Relaxed structures: P63/mmc TaS2(0001) on P21/c La2SiO5(010)

20 cells of TaS2(0001) on 3 of La2SiO5(010), with [1-210] along [10-1]; the film is strained by +1.7% and −4.9% in the plane and +1.3% along its normal. The learned potential PET-MAD placed the film on the substrate, for up to three pairs of terminations. DFT then relaxed up to 6 Å on each side of the interface, with the rest of the substrate held and the rest of the film rigid, and the same atoms of each slab alone.

The interface (60 La, 150 O, 80 S, 30 Si and 40 Ta atoms), relaxed in r2SCAN+rVV10:
360
Lattice="-9.9737 8.7938 0 -11.0614 -8.7938 0 0 0 43.2" pbc="T T F"
O -11.342 -5.055 6.646
O -14.304 3.738 6.646
O -7.292 3.738 6.646
O -11.243 -7.716 7.433
O -17.047 -0.986 7.442
O -10.035 -0.985 7.442
O -3.023 -0.985 7.442
O -14.205 1.078 7.433
O -7.194 1.078 7.433
La -19.175 -0.16 7.49
La -12.163 -0.16 7.49
La -5.152 -0.16 7.49
La -17.155 -3.314 7.693
La -10.143 -3.314 7.693
La -13.105 5.48 7.693
Si -11.441 -6.148 7.8
Si -14.403 2.646 7.8
Si -7.391 2.646 7.8
O -12.309 -2.496 7.878
O -5.297 -2.496 7.878
O -8.259 6.298 7.878
O -14.807 -3.371 8.23
O -7.795 -3.371 8.23
O -10.758 5.423 8.23
O -12.781 -6.171 8.799
O -15.743 2.623 8.799
O -8.732 2.623 8.799
O -10.255 -5.662 8.858
Si -13.518 -2.683 8.948
Si -6.507 -2.683 8.948
O -13.217 3.132 8.858
O -6.206 3.132 8.858
Si -9.469 6.111 8.948
La -15.876 0.142 9.125
La -8.865 0.142 9.125
La -1.853 0.142 9.125
O -18.239 0.94 9.247
O -11.228 0.94 9.247
O -4.216 0.94 9.247
O -13.724 -1.091 9.36
O -6.712 -1.091 9.36
O -9.674 7.703 9.36
La -7.965 -5.401 9.639
La -10.927 3.392 9.639
La -3.915 3.392 9.639
O -13.166 -3.58 10.248
O -6.154 -3.58 10.248
O -9.116 5.214 10.248
O -16.744 -3.54 10.284
O -9.732 -3.54 10.284
O -12.694 5.254 10.284
La -11.536 -5.396 11.006
La -14.498 3.397 11.006
La -7.487 3.397 11.006
O -17.125 -1.027 11.143
O -10.114 -1.027 11.143
O -3.102 -1.027 11.143
O -11.727 -7.795 11.167
La -19.46 0.075 11.19
La -12.448 0.075 11.19
La -5.437 0.075 11.19
O -14.689 0.999 11.167
O -7.677 0.999 11.167
O -9.344 -6.223 11.618
Si -16.951 -2.59 11.564
Si -9.94 -2.59 11.564
O -12.306 2.571 11.618
O -5.294 2.571 11.618
Si -12.902 6.204 11.564
O -13.881 -5.602 11.882
O -16.843 3.191 11.882
O -9.831 3.191 11.882
O -11.192 -3.204 12.422
O -4.18 -3.204 12.422
O -7.142 5.589 12.422
Si -8.147 -6.167 12.726
O -15.725 -2.575 12.672
O -8.713 -2.575 12.672
Si -11.109 2.627 12.726
Si -4.097 2.627 12.726
O -11.675 6.219 12.672
O -13.364 -0.994 13.09
O -6.352 -0.994 13.09
La -15.629 -0.101 13.076
La -8.617 -0.101 13.076
La -1.605 -0.101 13.076
O -17.923 1.05 13.135
O -10.912 1.05 13.135
O -3.9 1.05 13.135
O -9.314 7.8 13.09
La -13.528 -3.422 13.296
La -6.516 -3.422 13.296
La -9.478 5.372 13.296
O -11.891 -5.212 14.036
O -8.385 -5.212 13.997
O -14.853 3.582 14.036
O -11.347 3.582 13.997
O -7.841 3.582 14.036
O -4.335 3.582 13.997
La -17.033 -3.422 14.738
La -10.022 -3.422 14.738
La -12.984 5.372 14.738
O -11.456 -7.744 14.899
O -16.87 -0.994 14.944
O -9.858 -0.994 14.944
O -2.846 -0.994 14.944
O -14.418 1.05 14.899
O -7.406 1.05 14.899
La -19.135 -0.101 14.957
La -12.123 -0.101 14.957
La -5.111 -0.101 14.957
Si -11.652 -6.167 15.307
Si -14.614 2.627 15.307
Si -7.603 2.627 15.307
O -12.219 -2.575 15.362
O -5.208 -2.575 15.362
O -8.17 6.218 15.362
O -14.698 -3.204 15.611
O -7.686 -3.204 15.611
O -10.648 5.589 15.611
O -10.387 -5.59 16.173
O -13.349 3.204 16.173
O -6.337 3.204 16.173
O -12.865 -6.218 16.423
O -15.827 2.575 16.423
O -8.816 2.575 16.423
Si -13.432 -2.627 16.477
Si -6.421 -2.627 16.477
Si -9.383 6.167 16.477
La -15.924 0.101 16.827
La -8.912 0.101 16.827
La -1.9 0.101 16.827
O -18.189 0.994 16.841
O -11.177 0.994 16.841
O -4.165 0.994 16.841
O -13.629 -1.05 16.886
O -6.617 -1.05 16.886
O -9.579 7.744 16.886
La -8.051 -5.372 17.047
La -11.013 3.422 17.047
La -4.002 3.422 17.047
O -13.194 -3.582 17.748
O -6.182 -3.582 17.748
O -9.144 5.212 17.748
O -16.7 -3.582 17.787
O -9.688 -3.582 17.787
O -12.65 5.212 17.787
La -11.557 -5.372 18.488
La -14.519 3.422 18.488
La -7.507 3.422 18.488
O -17.135 -1.05 18.649
O -10.123 -1.05 18.649
O -3.111 -1.05 18.649
O -11.721 -7.8 18.695
La -19.43 0.101 18.708
La -12.418 0.101 18.708
La -5.406 0.101 18.708
O -14.683 0.994 18.695
O -7.671 0.994 18.695
O -9.36 -6.218 19.112
Si -16.938 -2.627 19.058
Si -9.926 -2.627 19.058
O -12.322 2.575 19.112
O -5.31 2.575 19.112
Si -12.888 6.167 19.058
O -13.893 -5.59 19.362
O -16.855 3.204 19.362
O -9.843 3.204 19.362
O -11.221 -3.159 19.886
O -4.194 -3.187 19.905
O -7.163 5.597 19.903
Si -8.135 -6.203 20.226
O -15.75 -2.569 20.177
O -8.725 -2.57 20.16
Si -11.105 2.614 20.232
Si -4.089 2.596 20.226
O -11.693 6.219 20.189
O -13.397 -0.997 20.572
O -6.377 -0.953 20.61
La -15.62 -0.079 20.609
La -8.608 -0.069 20.611
La -1.59 -0.073 20.602
O -17.935 1.018 20.64
O -3.898 1.027 20.64
O -9.312 7.748 20.647
La -13.562 -3.425 20.747
O -10.923 1.05 20.66
La -6.548 -3.399 20.756
La -9.503 5.372 20.822
O -11.813 -5.233 21.356
O -8.332 -5.264 21.515
O -4.327 3.545 21.499
O -14.888 3.623 21.532
O -11.306 3.589 21.508
O -7.9 3.657 21.587
La -17.106 -3.4 22.15
La -10.101 -3.4 22.104
La -13.093 5.417 22.162
O -11.325 -7.683 22.374
O -14.342 1.123 22.389
O -9.842 -0.957 22.53
O -2.792 -0.964 22.538
O -7.397 1.173 22.47
O -16.847 -0.968 22.56
La -12.19 -0.166 22.554
La -19.156 -0.114 22.635
La -5.178 -0.084 22.614
Si -11.574 -6.083 22.712
O -12.319 -2.639 22.835
Si -14.582 2.696 22.823
O -14.855 -3.174 22.95
O -7.827 -3.12 22.877
O -5.296 -2.562 22.912
Si -7.589 2.76 22.904
O -8.266 6.149 23.186
O -10.79 5.525 23.316
O -10.338 -5.388 23.523
O -13.3 3.39 23.565
O -6.279 3.429 23.613
O -12.893 -6.205 23.652
Si -13.607 -2.637 23.889
Si -6.645 -2.577 23.889
O -15.789 2.515 23.894
O -8.824 2.642 23.969
Si -9.598 6.284 24.106
La -7.995 -5.46 24.18
O -13.815 -1.063 24.219
O -6.866 -1.012 24.249
O -18.052 1.035 24.248
O -11.092 1.027 24.21
O -4.032 1.057 24.242
La -15.883 0.179 24.338
La -8.91 0.206 24.291
La -1.891 0.302 24.265
La -11.083 3.216 24.254
La -3.938 3.358 24.253
O -9.823 7.827 24.405
O -13.552 -3.711 25.056
O -6.697 -3.647 25.058
O -9.612 5.406 25.617
S -12.681 -6.506 27.149
S -17.591 -2.125 27.136
S -2.357 -0.77 27.123
S -20.129 0.137 27.125
S -9.4 -5.617 27.224
S -8.746 -2.561 27.232
S -5.552 -1.685 27.205
S -11.201 -0.374 27.231
S -13.712 1.797 27.213
S -10.487 2.676 27.221
S -7.249 3.58 27.206
S -13.01 4.852 27.152
S -9.728 5.737 27.212
S -6.202 -4.816 27.296
S -15.181 -4.326 27.267
S -11.906 -3.422 27.267
S -14.43 -1.237 27.268
S -8.008 0.5 27.258
S -16.876 0.986 27.253
S -4.835 1.415 27.263
Ta -0.953 0.5 28.726
Ta -11.787 6.279 28.678
Ta -8.385 7.214 28.669
Ta -11.373 -5.232 28.757
Ta -8.057 -4.271 28.81
Ta -4.904 -3.417 28.776
Ta -13.823 -3.003 28.817
Ta -7.38 -1.281 28.816
Ta -16.354 -0.828 28.807
Ta -4.199 -0.409 28.775
Ta -13.049 0.071 28.82
Ta -9.874 0.929 28.84
Ta -18.791 1.35 28.77
Ta -6.717 1.827 28.833
Ta -3.44 2.708 28.809
Ta -12.374 3.102 28.787
Ta -9.105 3.922 28.769
Ta -5.962 4.94 28.808
Ta -10.616 -2.097 28.851
Ta -15.527 2.26 28.87
S -9.805 5.815 30.093
S -12.642 -6.552 30.343
S -9.44 -5.642 30.296
S -2.299 -0.797 30.298
S -20.16 0.068 30.312
S -4.794 1.388 30.349
S -12.972 4.911 30.291
S -6.202 -4.753 30.399
S -15.163 -4.332 30.37
S -11.929 -3.474 30.369
S -8.732 -2.573 30.4
S -17.695 -2.113 30.35
S -5.513 -1.678 30.372
S -14.443 -1.236 30.365
S -11.219 -0.355 30.424
S -8.007 0.493 30.393
S -16.934 0.967 30.37
S -13.678 1.824 30.406
S -10.502 2.737 30.357
S -7.281 3.612 30.381
S -10.852 -6.94 33.319
S -7.642 -6.06 33.319
S -13.345 -4.741 33.319
S -10.135 -3.862 33.319
S -6.926 -2.982 33.319
S -15.839 -2.543 33.319
S -3.716 -2.103 33.319
S -12.629 -1.663 33.319
S -9.419 -0.784 33.319
S -18.332 -0.344 33.319
S -6.21 0.096 33.319
S -15.122 0.535 33.319
S -3 0.975 33.319
S -11.913 1.415 33.319
S -8.703 2.294 33.319
S -5.493 3.173 33.319
S -14.406 3.613 33.319
S -11.196 4.492 33.319
S -7.987 5.372 33.319
S -10.48 7.57 33.319
Ta -11.47 -5.176 34.882
Ta -8.26 -4.297 34.882
Ta -5.051 -3.417 34.882
Ta -13.963 -2.978 34.882
Ta -10.754 -2.098 34.882
Ta -7.544 -1.219 34.882
Ta -16.457 -0.779 34.882
Ta -4.334 -0.339 34.882
Ta -13.247 0.1 34.882
Ta -1.125 0.54 34.882
Ta -10.037 0.98 34.882
Ta -18.95 1.419 34.882
Ta -6.828 1.859 34.882
Ta -15.74 2.299 34.882
Ta -3.618 2.738 34.882
Ta -12.531 3.178 34.882
Ta -9.321 4.058 34.882
Ta -6.112 4.937 34.882
Ta -11.815 6.256 34.882
Ta -8.605 7.135 34.882
S -10.854 -6.94 36.458
S -7.644 -6.06 36.458
S -13.347 -4.741 36.458
S -10.138 -3.862 36.458
S -6.928 -2.983 36.458
S -15.841 -2.543 36.458
S -3.718 -2.103 36.458
S -12.631 -1.664 36.458
S -9.422 -0.784 36.458
S -18.334 -0.344 36.458
S -6.212 0.095 36.458
S -15.125 0.535 36.458
S -3.002 0.975 36.458
S -11.915 1.414 36.458
S -8.705 2.294 36.458
S -5.496 3.173 36.458
S -14.408 3.613 36.458
S -11.199 4.492 36.458
S -7.989 5.372 36.458
S -10.483 7.57 36.458

The strained slab of P63/mmc TaS2(0001) alone (80 S and 40 Ta atoms), relaxed in r2SCAN+rVV10:
120
Lattice="-9.9737 8.7938 0 -11.0614 -8.7938 0 0 0 22.4" pbc="T T F"
S -12.819 -6.39 6.56
S -9.609 -5.51 6.56
S -6.399 -4.631 6.56
S -15.312 -4.191 6.56
S -12.102 -3.312 6.56
S -8.893 -2.432 6.56
S -17.805 -1.993 6.56
S -5.683 -1.553 6.56
S -14.596 -1.113 6.56
S -2.473 -0.674 6.56
S -11.386 -0.234 6.56
S -20.299 0.206 6.56
S -8.176 0.646 6.56
S -17.089 1.085 6.56
S -4.967 1.525 6.56
S -13.88 1.965 6.56
S -10.67 2.844 6.56
S -7.46 3.723 6.56
S -13.163 5.042 6.56
S -9.954 5.922 6.56
Ta -11.485 -5.076 8.134
Ta -8.275 -4.197 8.134
Ta -5.066 -3.317 8.134
Ta -13.978 -2.878 8.134
Ta -10.769 -1.998 8.134
Ta -7.559 -1.119 8.134
Ta -16.472 -0.679 8.134
Ta -4.35 -0.239 8.134
Ta -13.262 0.2 8.134
Ta -1.14 0.64 8.134
Ta -10.053 1.08 8.134
Ta -18.965 1.519 8.134
Ta -6.843 1.959 8.134
Ta -15.756 2.399 8.134
Ta -3.633 2.838 8.134
Ta -12.546 3.278 8.134
Ta -9.336 4.157 8.134
Ta -6.127 5.037 8.134
Ta -11.83 6.356 8.134
Ta -8.62 7.235 8.134
S -12.816 -6.387 9.698
S -9.606 -5.508 9.698
S -6.397 -4.629 9.698
S -15.309 -4.189 9.698
S -12.1 -3.31 9.698
S -8.89 -2.43 9.698
S -17.803 -1.99 9.698
S -5.68 -1.551 9.698
S -14.593 -1.111 9.698
S -2.471 -0.671 9.698
S -11.383 -0.232 9.698
S -20.296 0.208 9.698
S -8.174 0.648 9.698
S -17.087 1.087 9.698
S -4.964 1.527 9.698
S -13.877 1.967 9.698
S -10.667 2.846 9.698
S -7.458 3.725 9.698
S -13.161 5.045 9.698
S -9.951 5.924 9.698
S -10.98 -6.798 12.701
S -7.77 -5.919 12.701
S -13.473 -4.6 12.701
S -10.264 -3.72 12.701
S -7.054 -2.841 12.701
S -15.967 -2.401 12.701
S -3.844 -1.961 12.701
S -12.757 -1.522 12.701
S -9.547 -0.642 12.701
S -18.46 -0.203 12.701
S -6.338 0.237 12.701
S -15.25 0.677 12.701
S -3.128 1.116 12.701
S -12.041 1.556 12.701
S -8.831 2.436 12.701
S -5.622 3.315 12.701
S -14.534 3.755 12.701
S -11.325 4.634 12.701
S -8.115 5.513 12.701
S -10.608 7.712 12.701
Ta -9.105 -7.233 14.264
Ta -11.598 -5.035 14.264
Ta -8.388 -4.155 14.264
Ta -5.179 -3.276 14.264
Ta -14.091 -2.836 14.264
Ta -10.882 -1.957 14.264
Ta -7.672 -1.077 14.264
Ta -16.585 -0.638 14.264
Ta -4.463 -0.198 14.264
Ta -13.375 0.242 14.264
Ta -1.253 0.682 14.264
Ta -10.166 1.121 14.264
Ta -6.956 2.001 14.264
Ta -15.869 2.44 14.264
Ta -3.746 2.88 14.264
Ta -12.659 3.32 14.264
Ta -9.449 4.199 14.264
Ta -6.24 5.078 14.264
Ta -11.943 6.398 14.264
Ta -8.733 7.277 14.264
S -10.982 -6.798 15.84
S -7.773 -5.919 15.84
S -13.476 -4.6 15.84
S -10.266 -3.72 15.84
S -7.056 -2.841 15.84
S -15.969 -2.401 15.84
S -3.847 -1.962 15.84
S -12.759 -1.522 15.84
S -9.55 -0.643 15.84
S -18.462 -0.203 15.84
S -6.34 0.237 15.84
S -15.253 0.677 15.84
S -3.131 1.116 15.84
S -12.043 1.556 15.84
S -8.834 2.435 15.84
S -5.624 3.315 15.84
S -14.537 3.754 15.84
S -11.327 4.634 15.84
S -8.117 5.513 15.84
S -10.611 7.712 15.84
